Relaxed surfaces of HgThAs2O8 (I-4m2)

Miller indices refer to the conventional cell with roughly a = 7.2 Å, c = 6.5 Å. A slab's termination, or an adsorbate's site, needn't be the most stable one. Unless it was free, the lattice is the bulk crystal's, which may come from another functional.

A (100) slab (6 As, 3 Hg, 24 O and 3 Th atoms), relaxed in r2SCAN+rVV10:
36
Lattice="6.4764 0 0 0 7.1907 0 0 0 25.4501" pbc="T T F"
O 4.389 0 7.898
O 3.712 3.595 7.851
O 2.112 1.302 9.034
O 6.067 2.347 8.997
As 4.906 3.595 9.029
O 6.067 4.844 8.997
O 2.112 5.889 9.034
As 3.222 0 9.084
Hg 6.359 0 9.088
Th 1.735 3.595 9.207
O 3.859 3.595 10.395
O 4.096 0 10.538
O 0.462 0 11.437
O 1.08 3.595 11.406
As 1.569 0 12.725
Th 4.8 0 12.725
O 2.668 1.296 12.725
O 5.452 2.279 12.725
As 0.019 3.595 12.725
Hg 3.291 3.595 12.725
O 5.452 4.912 12.725
O 2.668 5.895 12.725
O 0.462 0 14.013
O 1.08 3.595 14.044
O 4.096 0 14.912
O 3.859 3.595 15.055
Th 1.735 3.595 16.243
As 3.222 0 16.366
Hg 6.359 0 16.362
O 2.112 1.302 16.416
As 4.906 3.595 16.421
O 2.112 5.889 16.416
O 6.067 2.347 16.454
O 6.067 4.844 16.454
O 4.389 0 17.552
O 3.712 3.595 17.599

A (100) slab (10 As, 5 Hg, 40 O and 5 Th atoms), relaxed in r2SCAN+rVV10 with the first 16 atoms held:
60
Lattice="6.4764 0 0 0 7.1907 0 0 0 32.6408" pbc="T T F"
O 0.506 0 14.004
O 1.049 3.595 14.045
O 4.287 0 15.001
O 3.744 3.595 15.041
Hg 0 0 16.32
As 3.238 0 16.32
O 2.19 1.32 16.32
O 5.97 2.316 16.32
Th 1.619 3.595 16.32
As 4.857 3.595 16.32
O 5.97 4.874 16.32
O 2.19 5.871 16.32
O 4.287 0 17.64
O 3.744 3.595 17.599
O 0.506 0 18.637
O 1.049 3.595 18.596
O 4.408 0 7.9
O 3.725 3.595 7.851
O 2.128 1.3 9.031
O 6.078 2.347 9.001
As 4.915 3.595 9.033
O 6.078 4.844 9.001
O 2.128 5.891 9.031
As 3.239 0 9.085
Hg 6.382 0 9.072
Th 1.747 3.595 9.208
O 3.866 3.595 10.396
O 4.111 0 10.542
O 0.518 0 11.434
O 1.087 3.595 11.402
As 1.618 0 12.726
Th 4.851 0 12.716
O 5.449 2.277 12.7
As 0.017 3.595 12.719
Hg 3.272 3.595 12.739
O 5.449 4.914 12.7
O 2.724 1.288 12.763
O 2.724 5.903 12.763
As 1.618 0 19.915
Th 4.851 0 19.925
O 2.724 1.288 19.878
O 5.449 2.277 19.941
As 0.017 3.595 19.921
Hg 3.272 3.595 19.902
O 5.449 4.914 19.941
O 2.724 5.903 19.878
O 0.518 0 21.207
O 1.087 3.595 21.239
O 4.111 0 22.099
O 3.866 3.595 22.245
Th 1.747 3.595 23.433
As 3.239 0 23.556
Hg 6.382 0 23.568
O 2.128 1.3 23.609
O 6.078 2.347 23.639
As 4.915 3.595 23.607
O 6.078 4.844 23.639
O 2.128 5.891 23.609
O 4.408 0 24.741
O 3.725 3.595 24.79
